Relaxed structures: Fm-3m RbI(100) on Pmc21 ScAlN2(010) [wurtzite (10-10)]

2 cells of RbI(100) on 3 of ScAlN2(010), with [011] along [001]; the film is strained by −3.7% and −4.6% in the plane and +0.2% along its normal. The learned potential PET-MAD placed the film on the substrate, for up to three pairs of terminations. DFT then relaxed up to 6 Å on each side of the interface, with the rest of the substrate held and the rest of the film rigid, and the same atoms of each slab alone.

The interface (24 Al, 10 I, 48 N, 10 Rb and 24 Sc atoms), relaxed in r2SCAN+rVV10:
116
Lattice="0 4.9339 0 -9.9652 0 0 0 0 53.76" pbc="T T F"
N -6.65 2.862 7.404
N -3.328 2.862 7.404
N -0.006 2.862 7.404
Sc -6.649 4.903 7.379
Sc -3.328 4.903 7.379
Sc -0.006 4.903 7.379
Al -8.311 2.433 8.241
Al -4.989 2.433 8.241
Al -1.668 2.433 8.241
N -8.311 0.511 8.386
N -4.989 0.511 8.386
N -1.667 0.511 8.386
N -8.31 2.97 10.055
N -4.988 2.97 10.055
N -1.666 2.97 10.055
Al -8.309 4.844 10.175
Al -4.988 4.844 10.175
Al -1.666 4.844 10.175
N -6.648 0.309 11.08
N -3.326 0.309 11.08
N -0.005 0.309 11.08
Sc -6.647 2.473 11.127
Sc -3.325 2.473 11.127
Sc -0.004 2.473 11.127
Sc -6.644 0.003 13.197
Sc -3.322 0.003 13.197
Sc 0 0.003 13.197
N -6.644 2.775 13.245
N -3.322 2.775 13.245
N 0 2.775 13.245
Al -8.304 2.375 14.172
Al -4.983 2.375 14.172
Al -1.661 2.375 14.172
N -8.304 0.497 14.291
N -4.983 0.497 14.291
N -1.661 0.497 14.291
N -8.304 2.964 15.943
N -4.983 2.964 15.943
N -1.661 2.964 15.943
Al -8.304 4.842 16.062
Al -4.983 4.842 16.062
Al -1.661 4.842 16.062
N -6.644 0.308 16.989
N -3.322 0.308 16.989
N 0 0.308 16.989
Sc -6.644 2.47 17.037
Sc -3.322 2.47 17.037
Sc 0 2.47 17.037
Sc -6.644 0.003 19.112
Sc -3.322 0.003 19.112
Sc 0 0.003 19.112
N -6.644 2.775 19.16
N -3.322 2.775 19.16
N 0 2.775 19.16
Al -8.304 2.375 20.087
Al -4.983 2.375 20.087
Al -1.661 2.375 20.087
N -8.304 0.497 20.206
N -4.983 0.497 20.206
N -1.661 0.497 20.206
N -8.304 2.964 21.858
N -4.983 2.964 21.858
N -1.661 2.964 21.858
Al -8.304 4.842 21.977
Al -4.983 4.842 21.977
Al -1.661 4.842 21.977
N -6.644 0.308 22.905
N -3.322 0.308 22.905
N 0 0.308 22.905
Sc -6.644 2.47 22.952
Sc -3.322 2.47 22.952
Sc 0 2.47 22.952
Sc -9.964 0.004 25.022
Sc -6.645 0.005 25.021
Sc -3.317 0.005 25.021
N -9.964 2.781 25.078
N -6.649 2.78 25.068
N -3.313 2.78 25.067
Al -8.307 2.374 25.992
Al -4.981 2.373 25.951
Al -1.656 2.374 25.992
N -8.305 0.497 26.101
N -4.981 0.501 26.094
N -1.658 0.497 26.102
N -4.98 2.978 27.729
N -8.3 2.966 27.791
N -1.663 2.967 27.791
Al -8.313 4.882 27.902
Al -4.981 4.892 27.902
Al -1.649 4.882 27.904
N -9.963 0.383 28.773
N -6.648 0.383 28.767
N -3.313 0.383 28.769
Sc -9.964 2.435 28.829
Sc -6.606 2.445 28.777
Sc -3.355 2.446 28.778
Rb -7.571 0.18 31.521
Rb -2.421 0.181 31.534
I -4.994 2.676 31.542
I -0.013 2.664 31.887
I -7.489 0.145 35.315
I -2.519 0.145 35.318
Rb -5.004 2.612 35.292
Rb -0.021 2.612 35.424
Rb -7.498 0.123 39.01
Rb -2.515 0.123 39.01
I -5.006 2.59 39.01
I -0.024 2.59 39.01
I -7.491 0.136 42.677
I -2.509 0.136 42.677
Rb -5 2.601 42.687
Rb -0.017 2.601 42.687
Rb -7.498 0.136 46.335
Rb -2.515 0.136 46.335
I -5.009 2.605 46.368
I -0.026 2.605 46.368

The strained slab of Fm-3m RbI(100) alone (10 I and 10 Rb atoms), relaxed in r2SCAN+rVV10:
20
Lattice="0 4.9339 0 -9.9652 0 0 0 0 28" pbc="T T F"
I -5.011 2.625 6.637
Rb -7.5 0.154 6.688
Rb -2.518 0.154 6.689
I -0.028 2.622 6.659
I -7.496 0.133 10.341
I -2.517 0.133 10.34
Rb -5.006 2.6 10.317
Rb -0.023 2.598 10.336
Rb -7.499 0.109 14.006
Rb -2.517 0.109 14.006
I -5.008 2.576 14.006
I -0.025 2.576 14.006
I -7.493 0.122 17.673
I -2.51 0.122 17.673
Rb -5.001 2.587 17.683
Rb -0.019 2.587 17.683
Rb -7.499 0.122 21.331
Rb -2.517 0.122 21.331
I -5.01 2.591 21.363
I -0.028 2.591 21.363
